Relaxed structures from a DFT study of HfCp2Cl2 adsorbed on bare Mo(110)

They can include metastable forms and reference structures, such as a clean host or a free molecule. Learned potentials proposed many of the starting structures, and made any amorphous part.

A slab (C10Cl2H10HfMo64), relaxed in r2SCAN+rVV10 with the first 32 atoms held:
87
Lattice="10.8912 0 0 -3.6304 10.2683 0 0 0 28" pbc="T T F"
Mo 0.908 1.284 5
Mo 3.63 1.284 5
Mo 6.353 1.284 5
Mo 9.076 1.284 5
Mo 0 3.851 5
Mo 2.723 3.851 5
Mo 5.446 3.851 5
Mo 8.168 3.851 5
Mo -0.908 6.418 5
Mo 1.815 6.418 5
Mo 4.538 6.418 5
Mo 7.261 6.418 5
Mo -1.815 8.985 5
Mo 0.908 8.985 5
Mo 3.63 8.985 5
Mo 6.353 8.985 5
Mo 0 0 7.223
Mo 2.723 0 7.223
Mo 5.446 0 7.223
Mo 8.168 0 7.223
Mo -0.908 2.567 7.223
Mo 1.815 2.567 7.223
Mo 4.538 2.567 7.223
Mo 7.261 2.567 7.223
Mo -1.815 5.134 7.223
Mo 0.908 5.134 7.223
Mo 3.63 5.134 7.223
Mo 6.353 5.134 7.223
Mo -2.723 7.701 7.223
Mo 0 7.701 7.223
Mo 2.723 7.701 7.223
Mo 5.446 7.701 7.223
Mo 3.635 1.283 9.449
Mo -0.006 3.852 9.449
Mo 2.72 3.852 9.441
Mo 7.26 6.418 9.443
Mo 6.35 8.985 9.45
Mo 0.907 1.277 9.456
Mo 6.351 1.278 9.452
Mo 9.07 1.286 9.457
Mo 5.451 3.848 9.458
Mo 8.169 3.852 9.46
Mo -0.904 6.414 9.452
Mo 1.813 6.417 9.46
Mo 4.533 6.421 9.459
Mo -1.815 8.99 9.455
Mo 0.913 8.983 9.456
Mo 3.635 8.99 9.452
Mo 8.17 0.016 11.58
Mo 10.884 0.012 11.592
Mo -0.872 2.541 11.586
Mo 1.8 2.558 11.553
Mo 4.52 2.568 11.608
Mo 7.304 2.555 11.612
Mo -1.796 5.126 11.588
Mo 0.892 5.145 11.594
Mo 3.698 5.103 11.631
Mo 6.285 5.159 11.635
Mo -2.707 7.711 11.555
Mo -0.042 7.734 11.587
Mo 2.677 7.716 11.607
Mo 5.466 7.696 11.624
Mo -0.901 10.256 11.594
Mo 1.813 10.253 11.582
Cl 7.318 4.222 13.717
Cl 2.585 6.038 13.678
H 5.604 8.373 13.748
H 4.493 1.92 13.847
H 2.286 3.328 14.458
Hf 4.957 5.15 14.597
H 7.688 6.88 14.554
C 5.598 7.628 14.557
C 4.392 2.656 14.651
C 3.208 3.324 15.023
C 6.729 6.942 15.05
H 3.571 7.923 15.428
C 4.55 7.477 15.504
H 6.365 2.495 15.676
C 5.366 2.9 15.657
C 3.447 4.008 16.233
C 6.38 6.336 16.273
C 4.777 3.719 16.639
C 5.033 6.688 16.564
H 2.731 4.618 16.764
H 7.032 5.733 16.887
H 4.478 6.407 17.445
H 5.255 4.063 17.542

A slab (C10Cl2H10HfMo64), relaxed in r2SCAN+rVV10 with the first 32 atoms held:
87
Lattice="10.8912 0 0 -3.6304 10.2683 0 0 0 28" pbc="T T F"
Mo 0.908 1.284 5
Mo 3.63 1.284 5
Mo 6.353 1.284 5
Mo 9.076 1.284 5
Mo 0 3.851 5
Mo 2.723 3.851 5
Mo 5.446 3.851 5
Mo 8.168 3.851 5
Mo -0.908 6.418 5
Mo 1.815 6.418 5
Mo 4.538 6.418 5
Mo 7.261 6.418 5
Mo -1.815 8.985 5
Mo 0.908 8.985 5
Mo 3.63 8.985 5
Mo 6.353 8.985 5
Mo 0 0 7.223
Mo 2.723 0 7.223
Mo 5.446 0 7.223
Mo 8.168 0 7.223
Mo -0.908 2.567 7.223
Mo 1.815 2.567 7.223
Mo 4.538 2.567 7.223
Mo 7.261 2.567 7.223
Mo -1.815 5.134 7.223
Mo 0.908 5.134 7.223
Mo 3.63 5.134 7.223
Mo 6.353 5.134 7.223
Mo -2.723 7.701 7.223
Mo 0 7.701 7.223
Mo 2.723 7.701 7.223
Mo 5.446 7.701 7.223
Mo -0.004 3.85 9.434
Mo 1.823 6.407 9.447
Mo 7.274 6.437 9.437
Mo 3.629 8.982 9.443
Mo 0.903 1.284 9.456
Mo 3.628 1.276 9.457
Mo 6.346 1.289 9.45
Mo 9.062 1.295 9.457
Mo 5.44 3.842 9.467
Mo 2.729 3.852 9.462
Mo 8.16 3.855 9.462
Mo -0.913 6.415 9.456
Mo 4.543 6.419 9.451
Mo -1.813 9 9.454
Mo 0.908 8.983 9.453
Mo 6.352 8.986 9.452
Mo 4.57 2.522 11.631
Mo -0.905 2.566 11.573
Mo 1.765 2.56 11.556
Mo -1.737 5.077 11.607
Mo 0.879 5.152 11.581
Mo 6.355 5.187 11.611
Mo 0.021 7.694 11.579
Mo 2.717 7.695 11.581
Mo 5.379 7.729 11.593
Mo 8.125 7.729 11.595
Mo 7.247 10.245 11.596
Mo -0.91 10.253 11.582
Mo 1.791 10.261 11.583
Mo 4.529 10.256 11.563
Mo 7.203 2.592 11.713
Mo 3.61 5.135 11.655
H 7.745 1.813 13.501
Cl 7.963 6.022 13.588
Cl 3.675 3.548 13.781
C 7.264 2.489 14.273
H 5.619 7.796 14.279
H 3.283 6.492 14.378
Hf 5.89 4.579 14.592
H 5.361 1.417 14.705
H 8.997 3.779 14.812
C 6.131 2.095 15.043
C 5.337 7.038 15.003
C 8.047 3.352 15.097
C 4.105 6.372 15.071
C 6.148 6.578 16.077
C 4.138 5.492 16.183
C 6.182 2.757 16.28
C 7.381 3.527 16.318
H 7.147 6.917 16.305
H 3.338 4.838 16.496
C 5.383 5.654 16.825
H 5.449 2.68 17.07
H 7.728 4.132 17.141
H 5.701 5.146 17.72

A slab (C10Cl2H10HfMo64), relaxed in r2SCAN+rVV10 with the first 32 atoms held:
87
Lattice="10.8912 0 0 -3.6304 10.2683 0 0 0 28" pbc="T T F"
Mo 0.908 1.284 5
Mo 3.63 1.284 5
Mo 6.353 1.284 5
Mo 9.076 1.284 5
Mo 0 3.851 5
Mo 2.723 3.851 5
Mo 5.446 3.851 5
Mo 8.168 3.851 5
Mo -0.908 6.418 5
Mo 1.815 6.418 5
Mo 4.538 6.418 5
Mo 7.261 6.418 5
Mo -1.815 8.985 5
Mo 0.908 8.985 5
Mo 3.63 8.985 5
Mo 6.353 8.985 5
Mo 0 0 7.223
Mo 2.723 0 7.223
Mo 5.446 0 7.223
Mo 8.168 0 7.223
Mo -0.908 2.567 7.223
Mo 1.815 2.567 7.223
Mo 4.538 2.567 7.223
Mo 7.261 2.567 7.223
Mo -1.815 5.134 7.223
Mo 0.908 5.134 7.223
Mo 3.63 5.134 7.223
Mo 6.353 5.134 7.223
Mo -2.723 7.701 7.223
Mo 0 7.701 7.223
Mo 2.723 7.701 7.223
Mo 5.446 7.701 7.223
Mo 9.064 1.249 9.422
Mo 0 3.855 9.43
Mo 5.454 3.853 9.424
Mo 8.173 3.854 9.448
Mo 1.829 6.43 9.448
Mo -1.821 8.977 9.436
Mo 3.618 8.993 9.427
Mo 0.925 1.262 9.483
Mo 3.608 1.295 9.461
Mo 6.348 1.29 9.451
Mo 2.728 3.861 9.475
Mo -0.902 6.408 9.469
Mo 4.537 6.427 9.466
Mo 7.274 6.41 9.45
Mo 0.893 8.992 9.46
Mo 6.35 8.986 9.466
Mo 9.908 2.515 11.518
Mo 8.149 0.014 11.583
Mo 4.545 2.534 11.631
Mo 7.172 2.606 11.58
Mo 3.705 5.126 11.6
Mo 6.347 5.123 11.564
Mo 2.683 7.701 11.607
Mo 5.474 7.694 11.562
Mo 8.167 7.692 11.573
Mo -0.067 7.752 11.56
Mo -3.576 10.227 11.635
Mo 1.871 10.224 11.558
Mo 2.697 0.025 11.748
Mo 1.825 2.644 11.713
Mo -1.75 5.089 11.745
Mo 0.896 5.136 11.666
C 3.18 1.838 13.464
Cl 9.654 0.955 13.616
H 4.253 2.191 13.623
Cl 2.44 6.095 13.55
H 8.391 5.732 13.736
Hf -0.146 3.434 13.891
C 2.904 0.47 13.962
H 0.055 9.975 14.013
C 2.173 2.718 14.152
C 9.024 5.129 14.423
H 2.543 3.695 14.458
H 7.717 3.377 14.845
H -0.123 6.468 14.778
C 1.893 0.553 14.957
C 1.497 1.862 15.132
C 8.598 3.952 15.097
C -0.674 5.581 15.052
H -2.105 9.973 15.519
H 0.908 2.2 15.977
C 9.548 3.645 16.089
C -0.333 4.653 16.058
H 0.53 4.71 16.708
H 9.511 2.8 16.761

A slab (C10Cl2H10HfMo64), relaxed in r2SCAN+rVV10 with the first 32 atoms held:
87
Lattice="10.8912 0 0 -3.6304 10.2683 0 0 0 28" pbc="T T F"
Mo 0.908 1.284 5
Mo 3.63 1.284 5
Mo 6.353 1.284 5
Mo 9.076 1.284 5
Mo 0 3.851 5
Mo 2.723 3.851 5
Mo 5.446 3.851 5
Mo 8.168 3.851 5
Mo -0.908 6.418 5
Mo 1.815 6.418 5
Mo 4.538 6.418 5
Mo 7.261 6.418 5
Mo -1.815 8.985 5
Mo 0.908 8.985 5
Mo 3.63 8.985 5
Mo 6.353 8.985 5
Mo 0 0 7.223
Mo 2.723 0 7.223
Mo 5.446 0 7.223
Mo 8.168 0 7.223
Mo -0.908 2.567 7.223
Mo 1.815 2.567 7.223
Mo 4.538 2.567 7.223
Mo 7.261 2.567 7.223
Mo -1.815 5.134 7.223
Mo 0.908 5.134 7.223
Mo 3.63 5.134 7.223
Mo 6.353 5.134 7.223
Mo -2.723 7.701 7.223
Mo 0 7.701 7.223
Mo 2.723 7.701 7.223
Mo 5.446 7.701 7.223
Mo 3.639 1.31 9.45
Mo 2.741 3.841 9.448
Mo -1.83 8.959 9.424
Mo 0.916 8.975 9.445
Mo 6.372 8.985 9.442
Mo 0.897 1.291 9.458
Mo 6.335 1.292 9.454
Mo 9.075 1.279 9.455
Mo 8.178 3.841 9.455
Mo -0.002 3.853 9.455
Mo 5.442 3.861 9.464
Mo -0.908 6.423 9.452
Mo 1.819 6.421 9.461
Mo 4.539 6.436 9.455
Mo 7.246 6.409 9.458
Mo 3.632 8.984 9.464
Mo 8.162 0.018 11.548
Mo 7.286 2.569 11.55
Mo -0.932 10.168 11.508
Mo 10.876 0.027 11.597
Mo -1.797 5.127 11.582
Mo 6.418 5.084 11.583
Mo 0.869 5.172 11.559
Mo 3.663 5.17 11.62
Mo 0.061 7.661 11.643
Mo 2.658 7.745 11.64
Mo 5.467 7.672 11.613
Mo 8.134 7.709 11.604
Mo 1.815 10.252 11.607
Mo -0.867 2.598 11.697
Mo 1.814 2.568 11.653
Mo 4.478 2.579 11.745
H 3.183 3.614 12.737
C 0.277 2.041 13.513
H 5.555 2.699 13.631
Cl 3.972 6.886 13.586
Cl -1.186 8.654 13.684
H 6.858 10.139 13.787
H 2.196 10.233 13.754
Hf 2.657 1.077 14.091
C 0.146 0.751 14.156
C 5.129 0.587 14.339
C 4.969 2.001 14.272
H 1.154 3.909 14.388
C 0.922 2.86 14.513
C 4.256 2.41 15.432
C 4.495 0.131 15.522
C 0.649 0.797 15.479
C 1.117 2.12 15.701
H 3.978 3.427 15.665
H 0.812 9.373 15.85
H 0.606 0 16.207
C 3.989 1.259 16.208
H 1.515 2.506 16.626
H 3.474 1.234 17.155

The free adsorbate (C10Cl2H10Hf), relaxed in r2SCAN+rVV10:
23
C10Cl2H10Hf
Hf -0.271 0.108 -0.615
C -1.686 -1.482 0.709
C -1.513 -2.085 -0.563
C -0.153 -2.413 -0.708
C 0.531 -1.986 0.453
C -0.429 -1.43 1.341
H -2.614 -1.099 1.103
H -2.284 -2.226 -1.304
H 0.302 -2.853 -1.58
H 1.589 -2.093 0.641
H -0.228 -1.03 2.322
C -0.097 2.516 0.129
C 0.209 1.692 1.237
C 1.433 1.027 0.957
C 1.852 1.412 -0.331
C 0.901 2.33 -0.846
H -0.976 3.128 0.023
H -0.371 1.609 2.144
H 1.946 0.341 1.612
H 2.724 1.05 -0.852
H 0.92 2.771 -1.829
Cl 0.635 -0.244 -2.802
Cl -2.421 0.958 -1.242

A slab (C10Cl2H10HfMo64), relaxed in rev-vdW-DF2 with the first 32 atoms held:
87
Lattice="10.9054 0 0 -3.6351 10.2817 0 0 0 28.0364" pbc="T T F"
Mo 0.909 1.286 5.007
Mo 3.635 1.286 5.007
Mo 6.361 1.286 5.007
Mo 9.088 1.286 5.007
Mo 0 3.856 5.007
Mo 2.727 3.856 5.007
Mo 5.453 3.856 5.007
Mo 8.179 3.856 5.007
Mo -0.909 6.426 5.007
Mo 1.817 6.426 5.007
Mo 4.544 6.426 5.007
Mo 7.27 6.426 5.007
Mo -1.817 8.997 5.007
Mo 0.909 8.997 5.007
Mo 3.635 8.997 5.007
Mo 6.361 8.997 5.007
Mo 0 0 7.232
Mo 2.727 0 7.232
Mo 5.453 0 7.232
Mo 8.179 0 7.232
Mo -0.909 2.57 7.232
Mo 1.817 2.57 7.232
Mo 4.544 2.57 7.232
Mo 7.27 2.57 7.232
Mo -1.817 5.141 7.232
Mo 0.909 5.141 7.232
Mo 3.635 5.141 7.232
Mo 6.361 5.141 7.232
Mo -2.727 7.711 7.232
Mo 0 7.711 7.232
Mo 2.727 7.711 7.232
Mo 5.453 7.711 7.232
Mo 0.909 1.278 9.466
Mo 3.64 1.286 9.462
Mo 6.361 1.278 9.46
Mo 9.082 1.288 9.467
Mo -0.004 3.858 9.464
Mo 2.724 3.857 9.451
Mo 5.456 3.854 9.47
Mo 8.178 3.858 9.469
Mo -0.906 6.424 9.459
Mo 1.818 6.424 9.469
Mo 4.538 6.429 9.472
Mo 7.269 6.425 9.455
Mo -1.816 9.002 9.464
Mo 0.916 8.995 9.467
Mo 3.642 9 9.465
Mo 6.358 8.997 9.46
Mo -0.002 0.014 11.605
Mo 8.181 0.018 11.593
Mo -0.872 2.541 11.6
Mo 1.805 2.562 11.575
Mo 4.534 2.57 11.606
Mo 7.309 2.56 11.622
Mo -1.807 5.133 11.602
Mo 0.889 5.143 11.591
Mo 6.289 5.168 11.65
Mo -2.702 7.721 11.564
Mo -0.035 7.738 11.6
Mo 2.681 7.723 11.621
Mo 5.476 7.712 11.646
Mo -0.901 10.273 11.61
Mo 1.816 10.272 11.6
Mo 3.699 5.109 11.66
Cl 7.357 4.256 13.726
Cl 2.652 6.094 13.725
H 5.745 8.464 13.686
H 4.683 2.014 13.988
H 2.39 3.347 14.491
C 5.696 7.713 14.505
Hf 5.011 5.256 14.638
H 7.785 6.923 14.56
C 4.513 2.744 14.792
C 6.814 7.021 15.044
C 3.296 3.396 15.092
H 3.66 8.097 15.348
C 4.634 7.627 15.453
C 5.452 3.07 15.816
H 6.469 2.694 15.888
C 3.476 4.146 16.282
C 6.439 6.477 16.293
C 5.09 6.868 16.552
C 4.801 3.913 16.747
H 2.719 4.759 16.766
H 7.078 5.888 16.946
H 4.516 6.64 17.446
H 5.241 4.309 17.657

A slab (C10Cl2H10HfMo64), relaxed in vdW-DF2 with the first 32 atoms held:
87
Lattice="11.1831 0 0 -3.7277 10.5435 0 0 0 28.7504" pbc="T T F"
Mo 0.932 1.318 5.134
Mo 3.727 1.318 5.134
Mo 6.523 1.318 5.134
Mo 9.319 1.318 5.134
Mo 0 3.954 5.134
Mo 2.796 3.954 5.134
Mo 5.592 3.954 5.134
Mo 8.387 3.954 5.134
Mo -0.932 6.59 5.134
Mo 1.864 6.59 5.134
Mo 4.66 6.59 5.134
Mo 7.456 6.59 5.134
Mo -1.864 9.226 5.134
Mo 0.932 9.226 5.134
Mo 3.727 9.226 5.134
Mo 6.523 9.226 5.134
Mo 0 0 7.417
Mo 2.796 0 7.417
Mo 5.592 0 7.417
Mo 8.387 0 7.417
Mo -0.932 2.636 7.417
Mo 1.864 2.636 7.417
Mo 4.66 2.636 7.417
Mo 7.456 2.636 7.417
Mo -1.864 5.272 7.417
Mo 0.932 5.272 7.417
Mo 3.727 5.272 7.417
Mo 6.523 5.272 7.417
Mo -2.796 7.907 7.417
Mo 0 7.907 7.417
Mo 2.796 7.907 7.417
Mo 5.592 7.907 7.417
Mo 0.935 1.317 9.708
Mo 3.734 1.317 9.705
Mo 6.527 1.313 9.71
Mo 9.316 1.318 9.709
Mo 0.002 3.954 9.704
Mo 2.795 3.959 9.698
Mo 5.587 3.967 9.726
Mo 8.378 3.961 9.719
Mo -0.933 6.589 9.703
Mo 1.874 6.583 9.72
Mo 4.664 6.577 9.727
Mo 7.456 6.584 9.698
Mo -1.866 9.227 9.707
Mo 0.936 9.225 9.71
Mo 3.725 9.231 9.71
Mo 6.518 9.227 9.705
Mo -0.007 0.016 11.902
Mo 8.39 0.011 11.899
Mo -0.906 2.606 11.895
Mo 1.848 2.633 11.877
Mo 4.632 2.63 11.876
Mo 7.489 2.612 11.901
Mo -1.841 5.284 11.86
Mo 0.909 5.258 11.859
Mo -2.777 7.912 11.875
Mo -0.025 7.937 11.895
Mo 2.761 7.931 11.904
Mo 5.622 7.914 11.876
Mo -0.924 10.529 11.903
Mo 1.862 10.532 11.9
Mo 3.817 5.251 12.035
Mo 6.436 5.294 12.035
Cl 7.373 4.338 14.306
Cl 2.899 6.24 14.302
H 5.633 8.488 14.538
H 4.696 2.094 14.572
H 2.448 3.445 15.143
H 7.855 7.12 15.165
C 4.539 2.74 15.424
Hf 5.14 5.296 15.361
C 5.766 7.848 15.399
C 3.344 3.427 15.744
C 6.949 7.154 15.749
C 4.803 7.633 16.432
H 6.479 2.573 16.526
C 5.482 2.979 16.471
H 3.808 8.048 16.465
C 3.542 4.118 16.973
C 6.723 6.483 16.983
C 4.86 3.812 17.434
C 5.399 6.807 17.416
H 2.811 4.727 17.482
H 7.439 5.875 17.514
H 4.935 6.492 18.337
H 5.305 4.142 18.358

A slab (C10Cl2H10HfMo64), relaxed in rev-vdW-DF2 with the first 32 atoms held:
87
Lattice="10.9054 0 0 -3.6351 10.2817 0 0 0 28.0364" pbc="T T F"
Mo 0.909 1.286 5.007
Mo 3.635 1.286 5.007
Mo 6.361 1.286 5.007
Mo 9.088 1.286 5.007
Mo 0 3.856 5.007
Mo 2.727 3.856 5.007
Mo 5.453 3.856 5.007
Mo 8.179 3.856 5.007
Mo -0.909 6.426 5.007
Mo 1.817 6.426 5.007
Mo 4.544 6.426 5.007
Mo 7.27 6.426 5.007
Mo -1.817 8.997 5.007
Mo 0.909 8.997 5.007
Mo 3.635 8.997 5.007
Mo 6.361 8.997 5.007
Mo 0 0 7.232
Mo 2.727 0 7.232
Mo 5.453 0 7.232
Mo 8.179 0 7.232
Mo -0.909 2.57 7.232
Mo 1.817 2.57 7.232
Mo 4.544 2.57 7.232
Mo 7.27 2.57 7.232
Mo -1.817 5.141 7.232
Mo 0.909 5.141 7.232
Mo 3.635 5.141 7.232
Mo 6.361 5.141 7.232
Mo -2.727 7.711 7.232
Mo 0 7.711 7.232
Mo 2.727 7.711 7.232
Mo 5.453 7.711 7.232
Mo -1.836 8.967 9.429
Mo 0.898 1.295 9.468
Mo 3.647 1.308 9.465
Mo 6.343 1.293 9.467
Mo 9.09 1.28 9.469
Mo 2.746 3.846 9.46
Mo 8.191 3.845 9.466
Mo -0.001 3.857 9.467
Mo 5.447 3.864 9.478
Mo -0.91 6.433 9.465
Mo 1.823 6.428 9.473
Mo 4.543 6.445 9.465
Mo 7.254 6.416 9.469
Mo 0.92 8.984 9.452
Mo 3.636 8.997 9.479
Mo 6.381 8.994 9.453
Mo -0.929 10.184 11.504
Mo -0.002 0.023 11.614
Mo 8.176 0.019 11.561
Mo 7.3 2.573 11.568
Mo -1.802 5.131 11.6
Mo 6.424 5.088 11.594
Mo 0.874 5.175 11.575
Mo 3.667 5.184 11.637
Mo 5.472 7.679 11.627
Mo 8.146 7.72 11.622
Mo 1.811 10.271 11.638
Mo -0.871 2.608 11.71
Mo 1.814 2.572 11.668
Mo 0.058 7.67 11.659
Mo 2.655 7.759 11.653
Mo 4.489 2.578 11.751
H 3.203 3.615 12.753
C 0.281 2.038 13.521
Cl 3.96 6.91 13.607
H 5.922 0.002 13.715
H 5.54 2.73 13.692
Cl -1.198 8.599 13.709
H 6.816 10.148 13.763
C 0.14 0.729 14.136
Hf 2.667 1.029 14.092
C 5.153 0.568 14.294
C 4.968 1.989 14.306
H 1.187 3.887 14.433
C 0.942 2.83 14.538
C 4.537 0.039 15.464
C 0.649 0.742 15.465
C 4.252 2.322 15.493
C 1.131 2.06 15.714
H 0.873 9.27 15.742
H 3.962 3.329 15.789
C 4.011 1.122 16.212
H -3.043 10.207 16.183
H 1.532 2.426 16.656
H 3.501 1.039 17.169

A slab (C10Cl2H10HfMo64), relaxed in vdW-DF2 with the first 32 atoms held:
87
Lattice="11.1831 0 0 -3.7277 10.5435 0 0 0 28.7504" pbc="T T F"
Mo 0.932 1.318 5.134
Mo 3.727 1.318 5.134
Mo 6.523 1.318 5.134
Mo 9.319 1.318 5.134
Mo 0 3.954 5.134
Mo 2.796 3.954 5.134
Mo 5.592 3.954 5.134
Mo 8.387 3.954 5.134
Mo -0.932 6.59 5.134
Mo 1.864 6.59 5.134
Mo 4.66 6.59 5.134
Mo 7.456 6.59 5.134
Mo -1.864 9.226 5.134
Mo 0.932 9.226 5.134
Mo 3.727 9.226 5.134
Mo 6.523 9.226 5.134
Mo 0 0 7.417
Mo 2.796 0 7.417
Mo 5.592 0 7.417
Mo 8.387 0 7.417
Mo -0.932 2.636 7.417
Mo 1.864 2.636 7.417
Mo 4.66 2.636 7.417
Mo 7.456 2.636 7.417
Mo -1.864 5.272 7.417
Mo 0.932 5.272 7.417
Mo 3.727 5.272 7.417
Mo 6.523 5.272 7.417
Mo -2.796 7.907 7.417
Mo 0 7.907 7.417
Mo 2.796 7.907 7.417
Mo 5.592 7.907 7.417
Mo 0.932 1.313 9.73
Mo 3.718 1.338 9.73
Mo 6.511 1.323 9.704
Mo 9.3 1.321 9.703
Mo 0.009 3.935 9.723
Mo 2.812 3.947 9.691
Mo 5.599 3.949 9.704
Mo 8.4 3.937 9.708
Mo -0.934 6.59 9.686
Mo 1.862 6.599 9.705
Mo 4.653 6.596 9.732
Mo 7.454 6.597 9.714
Mo -1.852 9.22 9.696
Mo 0.92 9.233 9.705
Mo 3.733 9.219 9.723
Mo 6.532 9.223 9.699
Mo 0.913 5.324 11.832
Mo 7.42 10.494 11.828
Mo 8.384 0.035 11.88
Mo 4.654 2.629 11.949
Mo 7.469 2.635 11.896
Mo 6.592 5.215 11.886
Mo 3.76 5.294 11.863
Mo 9.314 5.277 11.895
Mo 0.016 7.878 11.886
Mo 5.613 7.873 11.934
Mo 8.368 7.869 11.88
Mo 1.877 10.534 11.876
Mo 1.83 2.597 12.013
Mo -0.881 2.689 12.018
Mo 2.723 7.979 11.957
Mo -0.938 10.485 12.015
H 3.245 3.088 13.367
C 0.461 2.568 13.99
Cl 4.013 7.041 14.004
H -0.066 0.44 14.542
H 1.052 4.66 14.631
Cl -1.002 9.942 14.65
H 5.66 3.353 14.657
C 0.224 1.431 14.863
C 0.822 3.642 14.914
Hf 2.709 1.925 14.955
H 5.748 0.73 15.232
C 5.097 2.854 15.43
C 5.158 1.471 15.748
C 0.463 1.78 16.213
C 0.83 3.163 16.241
C 4.185 3.481 16.331
H 3.939 4.533 16.347
C 4.309 1.241 16.87
H 0.35 1.133 17.071
H 1.054 3.743 17.123
C 3.721 2.482 17.239
H 4.143 0.291 17.353
H 3.051 2.638 18.069
